Relaxed structures from a DFT study of these cases:
- a regular C-C bond with added 2 F near the interface of SiO2 on the polar faces of 4H-SiC (model 4)
- a regular C-C bond near the interface of SiO2 on the polar faces of 4H-SiC (model 4)

They can include metastable forms and reference structures, such as a clean host or a free molecule. Learned potentials proposed many of the starting structures, and made any amorphous part.

A periodic cell (C92F2H8O62Si118), relaxed in r2SCAN:
282
Lattice="11.0972 0 0 -0.4268 11.089 0 -0.2095 -0.4619 25.8273" pbc="T T T"
C 8.88 4.113 0.643
C 10.207 9.208 0.554
C 1.64 0.386 0.705
C 9.732 1.116 0.715
C 6.707 1.91 0.683
C 0.757 3.323 0.704
C 7.172 9.953 0.701
C 4.175 10.66 0.738
C 3.763 2.569 0.822
C 5.915 4.71 0.802
C 2.939 5.529 0.772
C -0.05 6.272 0.76
C 8.039 7.027 0.789
C 5.066 7.732 0.825
C 2.178 8.555 0.761
Si 6.31 0.146 1.254
Si 0.346 1.602 1.338
Si 8.444 2.366 1.293
Si 2.473 3.812 1.349
Si 10.589 4.562 1.337
Si 1.673 6.783 1.3
Si 9.763 7.514 1.306
Si 0.798 9.741 1.306
Si 8.915 10.453 1.261
Si 3.343 0.837 1.37
Si 7.622 5.298 1.365
Si 4.638 6.002 1.357
Si 6.764 8.23 1.391
Si 5.439 3.051 1.509
Si 3.836 8.967 1.51
C 6.342 0.127 3.193
C 0.358 1.597 3.228
C 8.464 2.347 3.207
C 10.597 4.555 3.232
C 1.656 6.789 3.216
C 9.758 7.522 3.214
C 0.79 9.724 3.211
C 8.906 10.46 3.183
C 3.349 0.846 3.261
C 5.47 3.059 3.343
C 2.484 3.812 3.25
C 7.617 5.292 3.256
C 4.649 6.016 3.26
C 6.768 8.252 3.27
C 3.803 8.986 3.345
Si 9.744 1.103 3.834
Si -0.059 6.29 3.842
Si 10.178 9.238 3.844
Si 7.194 9.984 3.844
Si 1.637 0.362 3.861
Si 6.772 1.832 3.88
Si 3.753 2.573 3.905
Si 0.777 3.323 3.864
Si 8.897 4.06 3.866
Si 5.918 4.798 3.905
Si 2.926 5.541 3.86
Si 8.055 7.022 3.869
Si 5.077 7.742 3.913
Si 2.07 8.498 3.879
Si 4.222 10.727 3.892
C 9.743 1.105 5.733
C 2.922 5.544 5.749
C -0.065 6.285 5.736
C 10.176 9.245 5.736
C 7.189 9.987 5.742
C 1.639 0.368 5.752
C 6.77 1.84 5.769
C 3.769 2.581 5.781
C 0.779 3.321 5.751
C 8.897 4.058 5.753
C 5.917 4.803 5.78
C 8.048 7.021 5.755
C 5.064 7.758 5.786
C 2.064 8.504 5.762
C 4.214 10.728 5.774
Si 8.046 0.612 6.394
Si 5.062 1.355 6.412
Si 2.061 2.098 6.393
Si 10.171 2.826 6.386
Si 7.197 3.566 6.402
Si 4.202 4.311 6.389
Si 1.212 5.05 6.37
Si 9.326 5.786 6.378
Si 6.34 6.529 6.403
Si 3.348 7.267 6.391
Si 0.355 8.011 6.378
Si 8.467 8.754 6.374
Si 5.488 9.492 6.405
Si 2.5 10.232 6.39
Si 10.598 10.97 6.373
C 11.026 -0.108 8.265
C 8.041 0.614 8.288
C 5.063 1.355 8.31
C 2.069 2.111 8.286
C 10.169 2.825 8.288
C 7.196 3.57 8.298
C 4.208 4.31 8.274
C 1.211 5.05 8.257
C 9.319 5.787 8.27
C 6.326 6.537 8.284
C 3.345 7.267 8.282
C 0.353 8.016 8.271
C 8.461 8.758 8.265
C 5.48 9.497 8.309
C 2.499 10.236 8.284
Si 1.64 0.387 8.885
Si 9.736 1.1 8.925
Si 6.774 1.845 8.937
Si 3.787 2.593 8.911
Si 0.773 3.336 8.901
Si 8.903 4.066 8.924
Si 5.912 4.809 8.902
Si 2.921 5.531 8.883
Si -0.068 6.279 8.877
Si 8.033 7.029 8.88
Si 5.046 7.771 8.923
Si 2.069 8.505 8.894
Si 10.166 9.26 8.88
Si 7.193 9.986 8.931
Si 4.198 10.724 8.951
C 8.029 7.037 10.745
C 1.638 0.403 10.757
C 9.723 1.095 10.826
C 6.781 1.845 10.824
C 3.803 2.598 10.809
C 0.762 3.341 10.797
C 8.906 4.074 10.828
C 5.913 4.815 10.777
C 2.92 5.512 10.762
C -0.062 6.282 10.751
C 5.034 7.777 10.817
C 2.067 8.503 10.771
C 10.169 9.269 10.755
C 7.188 9.989 10.826
C 4.188 10.731 10.872
Si 9.751 7.53 11.315
Si 0.79 9.759 11.342
Si 3.328 0.901 11.432
Si 0.327 1.605 11.398
Si 5.532 3.092 11.443
Si 2.483 3.781 11.383
Si 7.616 5.32 11.402
Si 4.616 6.035 11.399
Si 1.653 6.759 11.36
Si 6.757 8.265 11.427
Si 6.342 0.13 11.503
Si 8.473 2.351 11.5
Si 10.601 4.598 11.471
Si 3.741 9.001 11.508
Si 8.89 10.45 11.502
C 9.76 7.536 13.129
C 1.695 6.693 13.206
C 0.817 9.784 13.185
C 0.282 1.6 13.259
C 5.689 3.152 13.323
C 2.473 3.641 13.302
C 7.624 5.356 13.281
C 4.591 6.022 13.275
C 6.761 8.248 13.315
C 6.362 0.125 13.383
C 3.235 1.063 13.367
C 8.487 2.368 13.412
C 10.602 4.649 13.466
C 3.714 9.029 13.454
C 8.898 10.407 13.521
H 4.701 2.944 13.712
Si 8.117 7.064 13.818
Si 1.524 0.366 13.876
C 3.075 2.432 13.873
Si 5.926 4.877 13.894
Si 2.92 5.467 13.9
Si -0.007 6.504 13.934
Si 5.054 7.747 13.939
Si 1.915 8.442 13.933
Si 10.327 9.109 13.94
Si 9.722 1.095 13.998
Si 0.657 3.288 13.97
Si 8.844 4.134 14.015
Si 6.775 1.843 14.143
Si 7.122 9.935 14.061
Si 4.648 -0.215 14.184
F 5.121 1.293 15.116
F 3.201 2.55 15.194
C 0.374 8.031 15.153
O 8.448 7.043 15.432
O 1.418 0.441 15.517
O 5.716 4.947 15.519
O 2.823 5.402 15.517
O 9.995 1.124 15.636
O 0.68 3.033 15.602
O 8.641 4.422 15.636
O 5.364 7.527 15.551
O 7.312 1.978 15.717
O 6.813 9.845 15.7
O 4.185 10.178 15.7
Si 0.373 1.522 16.186
H 0.378 8.084 16.234
Si 8.483 5.807 16.489
Si 5.637 6.24 16.516
Si 5.485 10.077 16.657
Si 2.933 5.473 17.13
Si 6.817 1.799 17.242
O 7.074 6.08 17.305
O 9.811 5.802 17.402
O 6.187 0.344 17.482
O 1.482 6.08 17.544
O 4.324 6.267 17.474
O 5.657 2.885 17.556
O 0.526 1.47 17.764
O 3.264 4.077 17.878
O 5.076 9.09 17.901
Si 0.014 6.239 18.238
O 8.04 1.873 18.324
Si 4.562 3.41 18.612
O -0.271 7.805 18.566
O 10.526 10.406 19.183
Si 0.268 0.899 19.251
O 3.935 -0.309 19.384
O 3.867 2.242 19.438
Si 4.641 9.622 19.379
O 0.068 5.281 19.561
Si 0.018 8.973 19.646
O 5.439 4.311 19.663
O 1.614 9.041 19.836
O 10.18 1.814 19.877
Si 8.554 1.954 19.864
Si 3.268 0.948 20.141
O 1.65 0.976 20.084
O 5.934 10.181 20.117
O 2.282 6.502 20.258
O 4.078 8.399 20.296
O 7.961 3.382 20.408
Si 2.565 8.047 20.685
Si 1.11 5.482 20.765
O 8.085 0.774 20.887
Si 6.468 3.881 20.851
O 8.214 9.234 20.943
O 10.567 8.48 21.089
Si 7.104 10.378 21.166
O 1.831 4.168 21.388
O 5.836 2.583 21.576
O 3.703 1.041 21.714
O 8.583 6.724 21.728
Si 9.147 8.239 21.797
O 6.542 5.126 21.881
O 0.415 6.183 22.049
O 2.162 8.213 22.263
Si 4.598 2.137 22.491
O 6.599 10.082 22.676
Si 7.49 6.092 22.752
O 3.799 3.481 22.919
Si 2.463 4.355 22.889
Si 1.405 7.012 23.064
O 2.629 5.931 23.318
O 6.635 7.364 23.375
O 9.188 8.545 23.404
Si 6.257 8.927 23.758
O 5.214 1.527 23.871
O 8.235 5.17 23.899
O 7.657 2.542 24.049
O 4.647 9.028 23.955
O 2.97 -0.345 24.14
O 0.972 1.414 24.104
O 10.124 3.261 24.089
O 1.491 3.897 24.071
O -0.012 10.037 24.069
O 0.329 7.445 24.198
Si 10.372 8.664 24.516
Si 8.653 3.725 24.578
Si 1.468 -0.007 24.675
Si 0.473 2.837 24.683
Si 6.269 2.269 24.853
Si 3.466 9.623 24.871
O 7.052 9.42 25.081
O 5.732 3.828 25.21
O 2.452 8.324 25.198
H 9.527 0.661 25.442
H 2.765 5.076 25.509
H -0.265 5.792 25.493
H 7.785 6.572 25.526
H 3.619 2.12 25.556
H 4.802 7.278 25.559

A periodic cell (C92F2H8O62Si118, charge +1, net moment 1 μB), relaxed in r2SCAN:
282
Lattice="11.0972 0 0 -0.4268 11.089 0 -0.2095 -0.4619 25.8273" pbc="T T T"
C 8.882 4.114 0.644
C 10.209 9.209 0.553
C 1.641 0.388 0.707
C 9.734 1.117 0.717
C 6.708 1.912 0.685
C 0.759 3.324 0.707
C 7.173 9.955 0.696
C 4.177 10.662 0.74
C 3.765 2.57 0.826
C 5.916 4.711 0.804
C 2.942 5.53 0.775
C -0.048 6.274 0.761
C 8.041 7.028 0.789
C 5.067 7.733 0.826
C 2.179 8.557 0.763
Si 6.311 0.148 1.253
Si 0.348 1.603 1.338
Si 8.446 2.367 1.293
Si 2.475 3.813 1.349
Si 10.591 4.563 1.336
Si 1.676 6.785 1.3
Si 9.765 7.516 1.304
Si 0.8 9.743 1.306
Si 8.917 10.454 1.256
Si 3.345 0.838 1.371
Si 7.623 5.3 1.364
Si 4.64 6.003 1.356
Si 6.766 8.233 1.385
Si 5.441 3.052 1.51
Si 3.838 8.969 1.51
C 6.345 0.128 3.196
C 0.36 1.598 3.232
C 8.466 2.347 3.211
C 10.6 4.556 3.234
C 1.66 6.79 3.219
C 9.761 7.524 3.215
C 0.792 9.726 3.214
C 8.909 10.461 3.183
C 3.351 0.847 3.265
C 5.473 3.059 3.348
C 2.487 3.812 3.254
C 7.62 5.293 3.259
C 4.652 6.018 3.263
C 6.772 8.255 3.268
C 3.806 8.988 3.348
Si 9.746 1.103 3.833
Si -0.056 6.291 3.838
Si 10.181 9.24 3.842
Si 7.198 9.986 3.841
Si 1.639 0.364 3.861
Si 6.774 1.832 3.881
Si 3.756 2.574 3.906
Si 0.781 3.323 3.863
Si 8.899 4.061 3.863
Si 5.92 4.798 3.904
Si 2.929 5.542 3.858
Si 8.059 7.024 3.865
Si 5.081 7.744 3.909
Si 2.072 8.5 3.876
Si 4.225 10.729 3.891
C 9.747 1.104 5.738
C -0.062 6.286 5.735
C 10.179 9.248 5.741
C 7.193 9.988 5.746
C 1.643 0.37 5.758
C 6.772 1.839 5.778
C 3.771 2.58 5.788
C 0.784 3.321 5.755
C 8.899 4.059 5.755
C 5.919 4.801 5.785
C 2.927 5.544 5.753
C 8.052 7.023 5.756
C 5.07 7.76 5.785
C 2.068 8.507 5.763
C 4.218 10.73 5.782
Si 8.05 0.612 6.394
Si 5.062 1.358 6.419
Si 2.065 2.099 6.397
Si 10.174 2.826 6.38
Si 7.2 3.566 6.399
Si 4.204 4.307 6.392
Si 1.214 5.051 6.365
Si 9.33 5.786 6.371
Si 6.344 6.528 6.396
Si 3.353 7.271 6.381
Si 0.358 8.012 6.373
Si 8.471 8.755 6.371
Si 5.493 9.494 6.403
Si 2.504 10.234 6.389
Si 10.605 10.972 6.375
C -0.059 -0.106 8.279
C 8.047 0.614 8.298
C 5.06 1.358 8.335
C 2.071 2.111 8.301
C 10.171 2.825 8.285
C 7.199 3.566 8.301
C 4.208 4.304 8.288
C 1.214 5.052 8.255
C 9.323 5.787 8.268
C 6.333 6.532 8.281
C 3.353 7.274 8.27
C 0.356 8.015 8.271
C 8.466 8.759 8.27
C 5.488 9.499 8.316
C 2.505 10.239 8.291
Si 1.655 0.388 8.899
Si 9.747 1.103 8.922
Si 6.778 1.845 8.935
Si 3.778 2.592 8.938
Si 0.772 3.34 8.895
Si 8.907 4.066 8.913
Si 5.916 4.804 8.894
Si 2.925 5.543 8.867
Si -0.065 6.277 8.872
Si 8.039 7.028 8.873
Si 5.056 7.767 8.907
Si 2.073 8.505 8.878
Si 10.173 9.259 8.877
Si 7.2 9.987 8.931
Si 4.202 10.721 8.953
C 2.929 5.539 10.731
C 8.035 7.034 10.743
C 1.662 0.402 10.794
C 9.741 1.097 10.835
C 6.782 1.842 10.842
C 0.756 3.344 10.784
C 8.907 4.074 10.822
C 5.917 4.805 10.778
C -0.061 6.28 10.752
C 5.055 7.765 10.803
C 2.071 8.504 10.758
C 10.177 9.268 10.757
C 7.199 9.991 10.843
C 3.78 2.597 10.894
C 4.197 10.716 10.897
Si 1.653 6.767 11.345
Si 9.756 7.528 11.312
Si 0.796 9.75 11.341
Si 0.351 1.618 11.4
Si 5.519 3.091 11.43
Si 2.453 3.847 11.4
Si 7.621 5.318 11.39
Si 4.621 6.027 11.383
Si 6.771 8.26 11.424
Si 6.352 0.122 11.505
Si 3.346 0.875 11.489
Si 8.488 2.354 11.472
Si 10.599 4.596 11.472
Si 3.752 8.953 11.467
Si 8.908 10.452 11.501
C 9.756 7.535 13.129
C 2.22 4.014 13.214
C 1.669 6.756 13.19
C 0.803 9.757 13.183
C 0.345 1.613 13.267
C 7.632 5.357 13.269
C 4.615 5.992 13.26
C 6.783 8.247 13.322
C 6.355 0.102 13.43
C 8.505 2.369 13.394
C 5.712 3.142 13.352
C 3.737 8.866 13.41
C 3.373 0.709 13.528
C 10.562 4.648 13.485
C 8.926 10.417 13.536
Si 8.134 7.055 13.817
Si 1.498 0.302 13.895
Si 5.969 4.906 13.903
Si 2.904 5.556 13.891
Si -0.015 6.499 13.931
Si 5.102 7.667 13.925
Si 1.882 8.43 13.941
Si 10.325 9.091 13.947
Si 9.766 1.108 13.991
F 4.379 3.144 13.986
Si 0.696 3.336 13.965
Si 8.839 4.147 14.02
Si 4.261 10.516 14.022
Si 6.858 1.818 14.065
Si 7.172 9.918 14.092
C 3.351 1.684 14.528
H 2.605 2.445 14.669
C 0.361 8.023 15.167
O 8.458 7.001 15.429
O 1.339 0.392 15.535
O 5.748 4.949 15.521
O 2.86 5.465 15.515
O 5.381 7.512 15.548
O 9.963 1.231 15.631
O 0.789 3.021 15.603
O 8.591 4.374 15.644
O 4.302 10.262 15.631
F 4.01 1.546 15.655
O 7.026 1.896 15.678
O 6.88 9.836 15.735
Si 0.36 1.546 16.201
H 0.346 8.07 16.249
Si 8.482 5.773 16.499
Si 5.648 6.233 16.535
Si 5.536 10.071 16.665
Si 2.933 5.503 17.131
Si 6.752 1.799 17.271
O 7.084 6.072 17.321
O 9.829 5.754 17.375
O 6.155 0.334 17.516
O 1.479 6.104 17.537
O 4.34 6.269 17.491
O 5.616 2.891 17.594
O 0.516 1.48 17.772
O 3.24 4.092 17.861
O 5.043 9.085 17.868
Si 0.008 6.224 18.238
O 8.035 1.887 18.265
Si 4.51 3.427 18.643
O -0.318 7.782 18.561
O 10.509 10.392 19.155
Si 0.247 0.884 19.254
O 3.929 -0.308 19.387
O 3.803 2.246 19.435
Si 4.62 9.606 19.366
O 0.065 5.255 19.549
Si -0.003 8.959 19.631
O 5.387 4.325 19.686
Si 8.524 1.953 19.83
O 1.597 9.014 19.791
O 10.148 1.8 19.857
O 1.624 0.947 20.095
O 5.934 10.124 20.088
Si 3.244 0.939 20.152
O 2.268 6.479 20.242
O 4.054 8.375 20.259
O 7.922 3.38 20.358
Si 2.543 8.027 20.66
O 8.03 0.772 20.832
Si 1.099 5.462 20.763
Si 6.444 3.885 20.853
O 8.225 9.248 20.939
O 10.566 8.481 21.084
Si 7.088 10.366 21.148
O 1.819 4.152 21.392
O 5.822 2.578 21.568
O 3.694 1.039 21.717
O 8.576 6.731 21.723
Si 9.146 8.244 21.797
O 6.545 5.123 21.881
O 0.401 6.175 22.037
O 2.145 8.208 22.235
Si 4.591 2.134 22.495
O 6.584 10.08 22.658
Si 7.489 6.095 22.753
O 3.794 3.48 22.918
Si 2.458 4.352 22.89
Si 1.394 7.009 23.048
O 2.622 5.933 23.301
O 6.634 7.367 23.375
O 9.188 8.55 23.403
Si 6.252 8.931 23.753
O 5.215 1.527 23.871
O 8.237 5.173 23.898
O 7.656 2.546 24.048
O 4.643 9.028 23.954
O 2.971 -0.342 24.14
O 0.975 1.418 24.105
O 10.125 3.262 24.09
O 1.492 3.902 24.079
O -0.011 10.04 24.07
O 0.328 7.446 24.189
Si 10.374 8.667 24.513
Si 8.654 3.728 24.578
Si 1.469 -0.004 24.675
Si 0.473 2.839 24.686
Si 6.27 2.27 24.854
Si 3.465 9.624 24.872
O 7.048 9.433 25.074
O 5.732 3.829 25.213
O 2.451 8.327 25.2
H 9.53 0.665 25.444
H 2.768 5.077 25.511
H -0.262 5.794 25.494
H 7.789 6.572 25.526
H 3.621 2.12 25.559
H 4.801 7.279 25.56

A periodic cell (C92F2H8O62Si118, charge +2), relaxed in r2SCAN:
282
Lattice="11.0972 0 0 -0.4268 11.089 0 -0.2095 -0.4619 25.8273" pbc="T T T"
C 8.881 4.116 0.643
C 10.21 9.209 0.552
C 1.641 0.389 0.705
C 9.734 1.12 0.715
C 6.708 1.915 0.685
C 0.758 3.325 0.705
C 7.174 9.956 0.688
C 4.178 10.664 0.738
C 3.764 2.572 0.824
C 5.916 4.71 0.798
C 2.942 5.532 0.772
C -0.049 6.274 0.759
C 8.041 7.03 0.786
C 5.067 7.735 0.824
C 2.181 8.559 0.758
Si 6.31 0.153 1.251
Si 0.347 1.606 1.336
Si 8.445 2.37 1.291
Si 2.472 3.816 1.346
Si 10.589 4.565 1.334
Si 1.674 6.788 1.296
Si 9.764 7.52 1.302
Si 0.797 9.747 1.304
Si 8.918 10.457 1.253
Si 3.342 0.841 1.368
Si 7.623 5.303 1.362
Si 4.638 6.006 1.354
Si 6.765 8.236 1.382
Si 5.439 3.054 1.508
Si 3.838 8.975 1.51
C 6.345 0.13 3.195
C 0.36 1.599 3.231
C 8.465 2.349 3.211
C 10.599 4.557 3.233
C 1.659 6.793 3.216
C 9.761 7.526 3.213
C 0.792 9.728 3.212
C 8.908 10.463 3.18
C 3.351 0.849 3.264
C 5.472 3.061 3.346
C 2.487 3.814 3.252
C 7.619 5.295 3.257
C 4.652 6.02 3.26
C 6.772 8.258 3.265
C 3.806 8.99 3.347
Si 9.747 1.104 3.832
Si -0.056 6.292 3.836
Si 10.18 9.24 3.841
Si 7.199 9.987 3.84
Si 1.639 0.365 3.86
Si 6.775 1.834 3.879
Si 3.756 2.575 3.904
Si 0.78 3.324 3.861
Si 8.9 4.062 3.861
Si 5.92 4.799 3.903
Si 2.93 5.543 3.856
Si 8.059 7.025 3.862
Si 5.083 7.745 3.907
Si 2.073 8.501 3.875
Si 4.226 10.731 3.891
C 9.746 1.106 5.738
C -0.063 6.289 5.734
C 10.178 9.25 5.74
C 7.193 9.99 5.746
C 1.642 0.372 5.758
C 6.77 1.841 5.778
C 3.77 2.582 5.788
C 0.783 3.323 5.755
C 8.898 4.061 5.754
C 5.918 4.804 5.784
C 2.927 5.547 5.751
C 8.051 7.026 5.755
C 5.07 7.763 5.784
C 2.067 8.51 5.762
C 4.217 10.733 5.783
Si 8.049 0.614 6.393
Si 5.06 1.361 6.418
Si 2.064 2.1 6.394
Si 10.173 2.827 6.378
Si 7.199 3.568 6.397
Si 4.204 4.309 6.388
Si 1.213 5.053 6.361
Si 9.329 5.789 6.369
Si 6.344 6.531 6.393
Si 3.354 7.274 6.377
Si 0.357 8.014 6.37
Si 8.47 8.757 6.37
Si 5.493 9.497 6.401
Si 2.503 10.236 6.388
Si 10.604 10.973 6.373
C -0.06 -0.104 8.28
C 8.046 0.616 8.298
C 5.057 1.361 8.339
C 2.07 2.113 8.301
C 10.169 2.827 8.286
C 7.198 3.568 8.3
C 4.208 4.306 8.287
C 1.214 5.054 8.253
C 9.321 5.789 8.267
C 6.332 6.535 8.28
C 3.353 7.278 8.268
C 0.355 8.018 8.27
C 8.465 8.762 8.27
C 5.487 9.503 8.317
C 2.504 10.241 8.292
Si 1.653 0.389 8.896
Si 9.745 1.104 8.921
Si 6.777 1.847 8.933
Si 3.773 2.597 8.933
Si 0.77 3.342 8.887
Si 8.905 4.069 8.909
Si 5.916 4.808 8.89
Si 2.925 5.548 8.856
Si -0.067 6.28 8.865
Si 8.038 7.03 8.87
Si 5.056 7.77 8.904
Si 2.071 8.507 8.875
Si 10.171 9.261 8.874
Si 7.199 9.989 8.93
Si 4.2 10.722 8.953
C 2.932 5.549 10.725
C -0.063 6.281 10.748
C 8.035 7.036 10.743
C 1.659 0.404 10.796
C 9.739 1.099 10.836
C 6.779 1.842 10.84
C 0.749 3.347 10.783
C 8.903 4.074 10.821
C 5.917 4.809 10.776
C 5.056 7.768 10.803
C 2.07 8.506 10.759
C 10.175 9.269 10.758
C 7.198 9.993 10.844
C 3.776 2.603 10.909
C 4.194 10.718 10.899
Si 1.648 6.769 11.334
Si 9.754 7.529 11.31
Si 0.793 9.75 11.339
Si 0.347 1.617 11.398
Si 5.526 3.097 11.426
Si 2.442 3.865 11.377
Si 7.621 5.321 11.387
Si 4.626 6.033 11.38
Si 6.773 8.262 11.424
Si 6.35 0.123 11.507
Si 3.342 0.872 11.489
Si 8.484 2.354 11.471
Si 10.593 4.599 11.46
Si 3.752 8.954 11.466
Si 8.906 10.452 11.501
C 9.759 7.53 13.128
C 2.188 4.063 13.212
C 1.666 6.721 13.186
C 0.807 9.747 13.183
C 0.346 1.609 13.268
C 5.696 3.148 13.346
C 7.639 5.352 13.27
C 4.625 5.995 13.261
C 6.787 8.246 13.323
C 6.351 0.1 13.431
C 8.493 2.364 13.396
C 3.737 8.861 13.414
C 3.366 0.706 13.533
C 10.574 4.647 13.477
C 8.928 10.413 13.539
Si 8.137 7.052 13.821
Si 1.498 0.293 13.9
F 4.321 3.172 13.906
Si 5.974 4.902 13.912
Si 2.936 5.573 13.922
Si -0.019 6.495 13.939
Si 5.112 7.67 13.932
Si 1.893 8.425 13.941
Si 10.326 9.085 13.948
Si 9.757 1.104 13.997
Si 0.684 3.316 13.987
Si 8.835 4.132 14.025
Si 4.261 10.515 14.027
Si 6.84 1.815 14.075
Si 7.171 9.918 14.098
C 3.357 1.681 14.529
H 2.596 2.424 14.706
C 0.368 8.011 15.163
O 8.469 6.995 15.429
O 1.338 0.387 15.538
O 5.745 4.943 15.525
O 2.87 5.46 15.531
O 9.962 1.231 15.634
F 4.07 1.58 15.623
O 0.791 3.012 15.613
O 8.6 4.37 15.642
O 5.386 7.504 15.55
O 4.297 10.267 15.635
O 7.027 1.899 15.681
O 6.873 9.834 15.736
Si 0.356 1.533 16.217
H 0.372 8.057 16.245
Si 8.493 5.77 16.505
Si 5.653 6.228 16.544
Si 5.531 10.073 16.674
Si 2.938 5.504 17.155
Si 6.754 1.801 17.28
O 7.093 6.065 17.32
O 9.842 5.746 17.369
O 6.154 0.337 17.517
O 1.483 6.107 17.539
O 4.348 6.269 17.5
O 5.617 2.893 17.596
O 0.517 1.472 17.783
O 3.242 4.088 17.87
O 5.036 9.082 17.866
Si 0.012 6.222 18.247
O 8.04 1.89 18.266
O -0.32 7.779 18.56
Si 4.513 3.421 18.654
O 10.509 10.387 19.161
Si 0.247 0.877 19.27
O 3.932 -0.316 19.395
O 3.805 2.235 19.435
Si 4.62 9.597 19.371
O 0.067 5.247 19.551
Si -0.001 8.953 19.635
O 5.387 4.322 19.693
Si 8.525 1.954 19.835
O 1.599 9.006 19.788
O 10.149 1.797 19.865
O 1.625 0.94 20.103
O 5.944 10.107 20.079
Si 3.246 0.931 20.159
O 2.266 6.471 20.243
O 4.056 8.364 20.261
O 7.923 3.382 20.361
Si 2.543 8.02 20.661
O 8.023 0.772 20.83
Si 1.099 5.453 20.768
Si 6.446 3.882 20.86
O 8.236 9.255 20.942
O 10.571 8.47 21.087
Si 7.09 10.363 21.145
O 1.823 4.145 21.395
O 5.825 2.573 21.572
O 3.695 1.035 21.723
O 8.571 6.731 21.721
Si 9.147 8.241 21.797
O 6.543 5.12 21.889
O 0.401 6.166 22.042
O 2.144 8.203 22.235
Si 4.593 2.131 22.497
O 6.58 10.078 22.654
Si 7.487 6.096 22.753
O 3.799 3.477 22.924
Si 2.463 4.35 22.892
Si 1.395 7.002 23.047
O 2.625 5.931 23.304
O 6.634 7.367 23.381
O 9.187 8.543 23.405
Si 6.251 8.93 23.749
O 5.215 1.523 23.875
O 8.237 5.177 23.901
O 7.657 2.547 24.048
O 4.643 9.024 23.956
O 2.971 -0.34 24.14
O 0.971 1.417 24.103
O 10.126 3.267 24.089
O 1.498 3.901 24.084
O -0.01 10.037 24.068
O 0.332 7.443 24.191
Si 10.377 8.663 24.508
Si 8.655 3.731 24.573
Si 1.468 -0.004 24.67
Si 0.473 2.84 24.681
Si 6.271 2.27 24.85
Si 3.466 9.627 24.867
O 7.045 9.442 25.072
O 5.734 3.83 25.213
O 2.449 8.331 25.202
H 9.53 0.668 25.442
H 2.768 5.079 25.509
H -0.262 5.795 25.491
H 7.791 6.571 25.523
H 3.62 2.122 25.557
H 4.799 7.281 25.558
